Relaxed point defects in SnZr3O8 (P1)

Each is one defect in a periodic cell, named by the atoms that it adds and removes. Nearby atoms may have rearranged, and its site needn't be the most stable one. Unless it was free, the lattice is the bulk crystal's, which may come from another functional.

Sn in place of one O atom (O55Sn8Zr21, charge +1, atomic moments summing to 0.7 μB), loosely relaxed in r2SCAN:
84
Lattice="-6.0023 -5.1906 5.2494 -10.239 4.9525 -0.1631 -3.6513 -0.1109 -10.8389" pbc="T T T"
O -6.04 1.082 -10.519
Zr -10.293 2.424 -9.389
O -8.65 1.336 -8.852
Sn -4.229 0.383 -8.71
O -6.863 -1.264 -8.373
O -11.761 3.595 -8.41
O -11.379 1.127 -7.954
O -14.655 3.273 -7.676
O -9.591 -1.727 -7.642
O -6.385 1.524 -7.646
Zr -13.02 2.13 -7.188
Zr -8.012 -2.913 -7.109
Zr -8.064 2.247 -6.904
Zr -10.869 -0.44 -6.756
Zr -5.825 -0.255 -6.582
O -14.254 0.687 -6.448
O -9.174 -4.341 -6.317
O -9.247 0.766 -6.198
O -12.461 -1.553 -5.812
O -12.303 3.575 -5.777
O -7.326 -1.506 -5.64
O -16.853 0.998 -5.522
O -11.97 1.016 -5.294
O -15.157 -1.315 -5.066
O -6.876 1.061 -5.128
O -9.866 3.801 -4.998
O -10.044 -1.336 -4.927
O -4.877 -1.102 -4.86
Sn -18.259 -0.265 -4.816
Sn -13.633 -0.069 -4.641
Sn -8.486 -0.115 -4.475
Sn -3.228 0.015 -4.469
Zr -11.505 -2.398 -4.023
Zr -11.165 2.518 -4.023
Zr -6.079 -2.452 -3.928
O -14.616 1.367 -3.652
O -9.467 1.345 -3.511
O -4.261 1.429 -3.482
O -12.829 -1.124 -3.083
O -12.661 3.825 -3.123
O -7.648 -1.227 -2.966
O -7.204 -3.773 -2.523
O -12.13 1.345 -2.498
O -15.448 -1.709 -2.403
O -6.97 1.375 -2.43
O -10.36 -1.705 -2.314
O -10.216 3.462 -2.295
O -5.206 -1.58 -2.173
Zr -13.864 2.168 -1.772
Zr -8.693 2.214 -1.708
Zr -8.741 -2.724 -1.588
Zr -16.766 -0.457 -1.514
Zr -11.591 -0.335 -1.383
Zr -6.404 -0.223 -1.269
Zr -1.227 -0.215 -1.215
O -9.964 -4.302 -1.035
O -15.114 0.753 -1
O -9.914 0.82 -0.877
O -4.769 0.959 -0.753
O -13.098 -1.541 -0.396
O -7.775 3.622 -0.397
O -7.924 -1.425 -0.284
O -2.868 -1.359 -0.25
O -12.736 1.006 0.04
O -7.651 -3.984 0.134
O -7.563 1.105 0.166
O -10.666 -1.293 0.358
O -10.731 3.829 0.404
O -5.584 -1.134 0.533
Sn -14.333 -0.147 0.742
Sn -9.143 -0.039 0.888
Sn -3.994 0.023 0.963
Zr -11.983 -2.593 1.29
Zr -11.94 2.454 1.334
Zr -6.804 -2.513 1.433
O -10.208 1.378 1.812
O -5.115 -3.662 1.87
O -13.486 -1.314 2.201
O -8.363 -1.274 2.337
O -12.927 1.238 2.751
O -7.804 -3.757 2.928
O -11.053 -1.692 3.012
Zr -9.518 -2.893 3.615
Zr -12.256 -0.357 3.876

Sn in place of one O atom (O55Sn8Zr21, charge +5, atomic moments summing to 0.8 μB), loosely relaxed in r2SCAN:
84
Lattice="-6.0023 -5.1906 5.2494 -10.239 4.9525 -0.1631 -3.6513 -0.1109 -10.8389" pbc="T T T"
O -5.744 0.921 -10.203
Zr -10.274 2.452 -9.424
O -8.554 1.397 -8.905
Sn -4.414 0.279 -8.534
O -11.855 3.754 -8.543
O -6.817 -1.252 -8.329
O -11.376 1.25 -7.93
O -9.563 -1.688 -7.668
O -6.147 1.283 -7.722
O -14.711 3.454 -7.702
Zr -13.043 2.143 -7.192
Zr -8.048 -2.912 -7.123
Zr -8.011 2.213 -7.005
Zr -10.863 -0.392 -6.795
O -14.309 0.784 -6.422
Zr -5.96 -0.371 -6.343
O -9.176 0.759 -6.242
O -9.21 -4.277 -6.14
O -12.457 -1.589 -5.847
O -12.326 3.589 -5.825
O -7.378 -1.577 -5.535
O -16.932 0.927 -5.464
O -11.99 1.011 -5.306
O -15.127 -1.328 -5.125
O -6.89 1.048 -5.136
O -10.057 -1.306 -4.986
O -9.938 3.838 -4.977
Sn -18.352 -0.354 -4.92
O -4.881 -1.171 -4.822
Sn -13.66 -0.038 -4.643
Sn -3.232 -0.011 -4.481
Sn -8.533 -0.102 -4.429
Zr -11.52 -2.328 -4.12
Zr -11.188 2.527 -4.014
Zr -6.143 -2.523 -3.84
O -14.694 1.29 -3.577
O -4.278 1.432 -3.552
O -9.484 1.379 -3.517
O -12.869 -1.212 -3.122
O -12.675 3.825 -3.114
O -7.665 -1.176 -2.909
O -7.401 -3.778 -2.564
O -12.174 1.295 -2.525
O -15.524 -1.788 -2.36
O -10.378 -1.776 -2.443
O -6.897 1.419 -2.432
O -5.216 -1.607 -2.166
O -10.231 3.467 -2.216
Zr -13.87 2.165 -1.757
Zr -8.668 2.197 -1.737
Zr -8.774 -2.647 -1.495
Zr -16.787 -0.42 -1.515
Zr -11.584 -0.355 -1.414
Zr -6.33 -0.187 -1.264
Zr -1.237 -0.185 -1.212
O -9.996 -4.352 -1.149
O -15.176 0.79 -0.96
O -9.924 0.821 -0.884
O -4.564 0.94 -0.753
O -13.087 -1.578 -0.458
O -7.759 3.602 -0.446
O -7.835 -1.39 -0.26
O -2.724 -1.394 -0.204
O -12.751 0.954 0.041
O -7.708 -3.953 0.139
O -10.553 -1.397 0.21
O -7.526 1.116 0.17
O -5.489 -1.165 0.512
O -10.585 3.942 0.577
Sn -14.38 -0.171 0.731
Sn -9.137 -0.027 0.854
Sn -3.943 -0.002 0.992
Zr -11.996 -2.554 1.24
Zr -11.954 2.384 1.314
Zr -6.771 -2.492 1.422
O -10.215 1.393 1.81
O -5.135 -3.714 1.952
O -13.489 -1.292 2.173
O -8.327 -1.217 2.317
O -12.902 1.305 2.785
O -11.023 -1.561 2.867
O -7.799 -3.716 2.989
Zr -9.564 -2.81 3.467
Zr -12.258 -0.338 3.859

Sn in place of one O atom (O55Sn8Zr21, charge -1, atomic moments summing to 0.7 μB), loosely relaxed in r2SCAN:
84
Lattice="-6.0023 -5.1906 5.2494 -10.239 4.9525 -0.1631 -3.6513 -0.1109 -10.8389" pbc="T T T"
O -6.055 1.037 -10.557
Sn -12.786 4.463 -9.864
Zr -10.292 2.399 -9.354
O -8.581 1.356 -8.879
O -6.814 -1.28 -8.408
O -11.804 3.528 -8.352
O -11.37 1.126 -7.898
O -6.269 1.344 -7.775
O -14.609 3.344 -7.797
O -9.624 -1.785 -7.509
Zr -13.054 2.081 -7.151
Zr -7.959 -2.957 -7.051
Zr -7.958 2.222 -6.943
Zr -10.875 -0.427 -6.696
Zr -5.659 -0.32 -6.691
O -14.238 0.61 -6.463
O -9.204 0.801 -6.25
O -12.487 -1.58 -5.766
O -7.236 -1.317 -5.762
O -12.321 3.562 -5.757
O -16.725 1.042 -5.639
O -12.027 1.033 -5.306
O -6.816 1.144 -5.181
O -15.172 -1.341 -4.998
O -4.869 -1.172 -4.879
O -9.916 3.89 -4.928
O -10.219 -1.007 -4.75
Sn -13.648 -0.083 -4.614
Sn -8.417 -0.014 -4.509
Sn -9.058 -3.184 -4.387
Sn -3.274 -0.01 -4.431
Zr -11.636 -2.523 -4.012
Zr -6.19 -2.526 -3.975
Zr -11.173 2.521 -4.042
O -14.648 1.339 -3.648
O -9.412 1.443 -3.565
O -4.296 1.429 -3.458
O -12.699 3.8 -3.105
O -12.915 -1.175 -3.019
O -7.609 -1.084 -2.956
O -12.147 1.303 -2.543
O -7.121 -3.768 -2.375
O -6.995 1.413 -2.382
O -10.287 3.402 -2.35
O -15.491 -1.816 -2.306
O -10.491 -1.793 -2.191
O -5.216 -1.594 -2.152
Zr -13.89 2.148 -1.801
Zr -8.745 2.238 -1.694
Zr -8.809 -2.805 -1.544
Zr -16.77 -0.46 -1.464
Zr -11.612 -0.341 -1.372
Zr -6.441 -0.247 -1.271
Zr -1.256 -0.237 -1.245
O -9.986 -4.333 -0.969
O -15.088 0.721 -0.995
O -9.876 0.747 -0.92
O -4.784 0.927 -0.76
O -13.137 -1.537 -0.371
O -7.951 -1.448 -0.265
O -7.833 3.569 -0.28
O -2.872 -1.395 -0.236
O -12.727 1.002 0.022
O -7.667 -4.017 0.209
O -7.548 1.067 0.23
O -10.636 3.498 0.197
O -10.728 -1.246 0.445
O -5.625 -1.114 0.587
Sn -14.325 -0.123 0.777
Sn -9.146 -0.064 0.899
Sn -3.988 -0.014 0.943
Zr -11.956 2.457 1.336
Zr -12.013 -2.567 1.35
Zr -6.82 -2.525 1.477
O -5.08 -3.579 1.839
O -10.167 1.382 1.825
O -13.553 -1.317 2.257
O -8.377 -1.277 2.379
O -12.904 1.178 2.687
O -7.844 -3.777 2.923
O -11.1 -1.704 3.092
Zr -9.556 -2.894 3.634
Zr -12.37 -0.354 3.986
O -5.491 -4.455 4.277

Sn in place of one O atom (O55Sn8Zr21, charge -3, atomic moments summing to 0.7 μB), loosely relaxed in r2SCAN:
84
Lattice="-6.0023 -5.1906 5.2494 -10.239 4.9525 -0.1631 -3.6513 -0.1109 -10.8389" pbc="T T T"
O -6.066 1.061 -10.638
Zr -10.338 2.406 -9.348
O -8.599 1.36 -8.925
O -6.81 -1.279 -8.466
O -11.829 3.549 -8.376
O -11.402 1.135 -7.91
O -6.279 1.286 -7.899
O -14.613 3.31 -7.787
O -9.631 -1.773 -7.478
O -9.509 3.312 -7.514
Zr -13.071 2.103 -7.154
Zr -7.921 -2.939 -7.083
Zr -7.926 2.157 -6.96
Zr -10.902 -0.406 -6.666
Zr -5.602 -0.292 -6.705
O -14.295 0.626 -6.48
O -9.208 0.783 -6.294
O -6.902 -1.574 -5.915
O -12.634 -1.584 -5.8
O -12.304 3.576 -5.771
O -16.806 0.886 -5.524
O -6.664 1.202 -5.363
O -12.107 1.097 -5.341
O -15.218 -1.333 -4.967
O -9.963 3.971 -4.855
O -4.814 -1.125 -4.822
O -10.569 -0.88 -4.704
Sn -18.705 -0.54 -4.633
Sn -13.676 -0.081 -4.634
Sn -9.091 -2.954 -4.443
Sn -8.451 -0.036 -4.416
Sn -3.223 0.018 -4.441
Zr -11.718 -2.511 -4.071
Zr -6.166 -2.489 -3.971
Zr -11.184 2.535 -4.028
O -14.638 1.359 -3.668
O -9.429 1.585 -3.612
O -12.662 3.828 -3.103
O -12.965 -1.192 -3.005
O -12.137 1.266 -2.572
O -7.476 -1.395 -2.545
O -7.017 1.299 -2.458
O -7.088 -3.885 -2.436
O -10.327 3.353 -2.244
O -10.473 -1.839 -2.118
O -5.096 -1.556 -2.137
Zr -13.862 2.148 -1.81
Zr -8.725 2.213 -1.713
Zr -8.686 -2.812 -1.531
Zr -16.747 -0.489 -1.469
Zr -11.618 -0.378 -1.381
Zr -6.451 -0.307 -1.197
Zr -1.234 -0.211 -1.219
O -9.866 -4.402 -1.039
O -15.052 0.704 -1.025
O -9.868 0.725 -0.944
O -4.765 0.897 -0.802
O -13.196 -1.53 -0.366
O -7.877 3.544 -0.282
O -2.856 -1.399 -0.25
O -8.013 -1.476 -0.094
O -12.703 1.013 0.014
O -7.609 -3.994 0.192
O -7.55 1.058 0.216
O -10.669 3.678 0.313
O -10.816 -1.174 0.504
O -5.617 -1.115 0.617
Sn -14.315 -0.107 0.768
Sn -9.169 -0.064 0.92
Sn -3.97 -0.001 0.919
Zr -12.045 -2.597 1.317
Zr -11.934 2.487 1.319
Zr -6.831 -2.509 1.524
O -10.255 -3.695 1.717
O -5.061 -3.547 1.806
O -10.158 1.41 1.797
O -13.579 -1.335 2.259
O -8.407 -1.255 2.439
O -12.881 1.17 2.694
O -7.836 -3.775 2.898
O -11.169 -1.764 3.121
Zr -9.573 -2.902 3.608
Zr -12.403 -0.365 3.991
O -5.457 -4.449 4.256

Sn in place of one Zr atom (O56Sn8Zr20, charge -2), loosely relaxed in r2SCAN:
84
Lattice="-6.0023 -5.1906 5.2494 -10.239 4.9525 -0.1631 -3.6513 -0.1109 -10.8389" pbc="T T T"
O -6.075 1.062 -10.56
Zr -10.413 2.485 -9.413
O -8.694 1.34 -8.904
O -6.818 -1.269 -8.468
O -11.937 3.733 -8.526
O -11.413 1.249 -7.892
O -6.262 1.33 -7.803
O -14.656 3.347 -7.778
O -9.621 -1.728 -7.633
Zr -13.126 2.139 -7.158
Zr -8.012 -2.935 -7.082
Zr -7.961 2.204 -7.047
Zr -10.84 -0.381 -6.75
Zr -5.666 -0.301 -6.665
O -14.342 0.718 -6.357
O -9.397 -4.242 -6.266
O -9.202 0.828 -6.236
O -7.342 -1.345 -5.902
O -12.387 -1.581 -5.805
O -12.265 3.526 -5.799
O -17.278 0.789 -5.672
O -11.955 0.981 -5.283
O -6.811 1.087 -5.169
O -15.168 -1.34 -5.06
O -4.719 -1.128 -4.976
O -10.015 -1.248 -4.932
O -9.88 3.828 -4.923
Sn -18.752 -0.231 -4.724
Sn -13.552 -0.192 -4.639
Sn -8.387 -0.111 -4.508
Sn -3.224 0.045 -4.428
Zr -11.239 -2.628 -4.047
Sn -5.96 -2.587 -3.958
Zr -11.137 2.49 -4.019
O -9.555 -3.766 -3.572
O -14.405 1.225 -3.553
O -9.41 1.372 -3.554
O -4.277 1.456 -3.432
O -12.759 -1.333 -3.136
O -12.637 3.801 -3.127
O -7.763 -1.096 -2.838
O -12.047 1.303 -2.468
O -7.214 -3.917 -2.406
O -15.515 -1.79 -2.395
O -6.943 1.402 -2.395
O -10.399 -1.721 -2.28
O -10.225 3.448 -2.262
O -5.122 -1.563 -2.1
Zr -13.84 2.122 -1.767
Zr -8.774 -2.856 -1.711
Zr -8.699 2.198 -1.694
Zr -16.769 -0.487 -1.473
Zr -11.597 -0.382 -1.397
Zr -6.457 -0.304 -1.282
Zr -1.275 -0.203 -1.218
O -15.114 0.738 -0.965
O -10.041 -4.193 -0.894
O -9.906 0.785 -0.879
O -4.79 0.925 -0.767
O -13.146 -1.556 -0.443
O -7.973 -1.519 -0.25
O -2.79 -1.386 -0.253
O -7.874 3.563 -0.326
O -12.742 1.008 0.059
O -7.607 -4.056 0.203
O -7.555 1.048 0.201
O -10.757 -1.242 0.42
O -10.634 3.849 0.404
O -5.591 -1.165 0.547
Sn -14.328 -0.144 0.752
Sn -9.164 -0.075 0.873
Sn -4.008 0.025 0.944
Zr -11.99 -2.609 1.326
Zr -11.905 2.53 1.318
Zr -6.839 -2.514 1.449
O -10.192 1.373 1.823
O -5.12 -3.677 1.913
O -13.504 -1.299 2.225
O -8.365 -1.22 2.365
O -12.873 1.285 2.776
O -7.868 -3.756 2.91
O -11.09 -1.677 3.082
Zr -9.562 -2.886 3.668
Zr -12.384 -0.354 3.955

One O vacancy (O111Sn14Zr42, charge +2), loosely relaxed in r2SCAN:
167
Lattice="3.7363 5.2311 10.8662 6.0873 10.3108 -5.2221 -10.9944 4.966 5.2088" pbc="T T T"
Zr 4.438 7.888 -3.687
O 2.902 9.175 -2.792
O 3.418 6.65 -2.212
O 3.536 11.77 -2.235
Zr 1.696 7.5 -1.461
Zr 1.794 12.605 -1.433
Zr -1.103 10.016 -1.156
Zr 4.05 10.108 -1.059
O 0.461 6.087 -0.654
O 0.564 11.215 -0.636
O 5.747 11.308 -0.64
O 0.344 1.172 -0.374
O -2.523 13.969 -0.189
O 2.52 8.92 -0.099
O -2.33 6.292 0.296
O -2.222 11.41 0.308
O 2.828 6.368 0.402
O 2.938 11.491 0.397
O -0.352 3.973 0.642
O -0.242 9.137 0.65
O -0.138 14.249 0.673
O -5.306 14.33 0.725
O 4.905 9.263 0.752
Sn -3.821 10.259 1.003
Sn -3.553 15.314 1.029
Sn 1.223 5.217 1.086
Sn 1.347 10.318 1.088
Zr -1.808 2.809 1.462
Zr -1.493 7.8 1.563
Zr -1.346 12.86 1.589
Zr 3.666 7.891 1.658
Zr 3.765 13.002 1.671
O -4.971 6.608 1.963
O -4.849 11.705 1.976
O 0.199 6.639 2.068
O 0.333 11.754 2.084
O 5.489 11.877 2.149
O -3.15 4.024 2.424
O -3.022 9.074 2.48
O -2.889 14.106 2.501
O 2.019 4.054 2.597
O 2.146 9.174 2.581
O 2.241 14.287 2.583
O -2.498 6.549 3.067
O -2.398 11.638 3.076
O -5.827 3.5 3.2
O -0.719 3.457 3.204
O 2.662 6.658 3.17
O 2.773 11.771 3.175
O -5.784 8.646 3.257
O -0.61 8.707 3.334
O -5.684 13.735 3.301
O 4.556 8.812 3.42
O -0.519 13.835 3.373
O 4.663 13.958 3.408
Zr -4.199 7.453 3.804
Zr -4.106 12.529 3.83
Zr 0.957 7.527 3.917
Zr 1.059 12.631 3.94
Zr 6.215 12.753 4.023
Zr 0.868 2.548 4.058
Zr -7.055 4.848 4.069
Zr -7.032 9.976 4.135
Zr -1.927 4.92 4.191
Zr -1.852 10.029 4.231
Zr -1.806 15.145 4.217
Zr 3.247 5.063 4.329
Zr 3.314 10.13 4.319
Zr 3.375 15.243 4.323
O -5.401 6.024 4.598
O -5.363 11.143 4.638
O -0.253 6.069 4.696
O -0.186 11.226 4.722
O -0.197 16.381 4.734
O 4.981 11.336 4.815
O -3.437 3.732 5.133
O -8.574 8.776 5.121
O -3.406 8.855 5.199
O -3.319 14.001 5.179
O 1.741 3.871 5.32
O 1.769 8.954 5.28
O 1.837 14.077 5.289
O 7.07 14.179 5.411
O -8.145 6.218 5.525
O -3.039 6.277 5.671
O -2.999 11.441 5.682
O -2.902 16.609 5.693
O 2.083 6.409 5.792
O 2.177 11.518 5.78
O 2.21 16.64 5.788
O -0.982 3.952 5.91
O 7.34 11.623 5.895
O -6.183 9.082 5.954
O -1.002 9.155 6.037
O -0.957 14.31 6.028
O 4.18 9.232 6.126
O 4.254 14.342 6.113
Sn -4.668 5.158 6.351
Sn -4.591 10.288 6.376
Sn -4.496 15.405 6.371
Sn 0.491 5.254 6.483
Sn 0.576 10.363 6.465
Sn 0.632 15.478 6.475
Sn 5.741 10.462 6.558
Sn 5.808 15.548 6.587
Zr -7.422 7.767 6.833
Zr -2.281 7.83 6.936
Zr 2.913 7.918 7.05
Zr -2.173 12.944 6.963
Zr -2.056 18.096 7.043
Zr 2.989 13.024 7.051
O -5.78 6.55 7.336
O -0.566 6.669 7.43
O -5.636 11.7 7.367
O -0.457 11.811 7.43
O -0.364 16.929 7.484
O 4.697 11.873 7.552
O 4.804 16.998 7.565
O -3.819 9.102 7.857
O -3.685 14.248 7.862
O 1.327 4.103 7.955
O 1.385 9.196 7.951
O 1.463 14.316 7.957
O -8.915 6.351 8.076
O -3.3 6.567 8.409
O -3.19 11.702 8.444
O 1.986 11.784 8.548
O -3.072 16.844 8.494
O 1.909 6.686 8.573
O -6.615 8.587 8.641
O 2.1 16.894 8.568
O -1.397 8.738 8.699
O -1.281 13.878 8.715
O 3.8 8.829 8.811
O 3.885 13.94 8.812
O -1.162 19.026 8.841
Zr -4.979 7.446 9.196
Zr -4.876 12.601 9.211
Zr 0.16 7.533 9.265
Zr 0.277 12.679 9.284
Zr 0.397 17.76 9.328
Zr -2.647 10.067 9.589
Zr -2.526 15.197 9.625
Zr 2.497 5.083 9.737
Zr 2.537 10.156 9.682
O -6.109 11.201 10.047
O -1.065 6.134 10.077
O -0.98 11.284 10.075
O -0.855 16.384 10.134
O -4.17 8.882 10.544
O 0.951 8.992 10.64
O -4.063 14.018 10.581
O 1.094 14.081 10.669
O 1.288 6.443 11.138
O -3.745 11.462 11.071
O -6.893 9.12 11.343
O -1.779 9.202 11.396
O -1.674 14.314 11.428
Sn -5.319 10.31 11.782
Sn -0.24 10.444 11.809
Zr -3.004 7.825 12.292
Zr -2.938 12.987 12.342
O -6.415 11.662 12.832
O -4.491 9.117 13.225
O -4.46 14.256 13.269
O -3.941 11.716 13.819
Zr -5.629 12.605 14.604
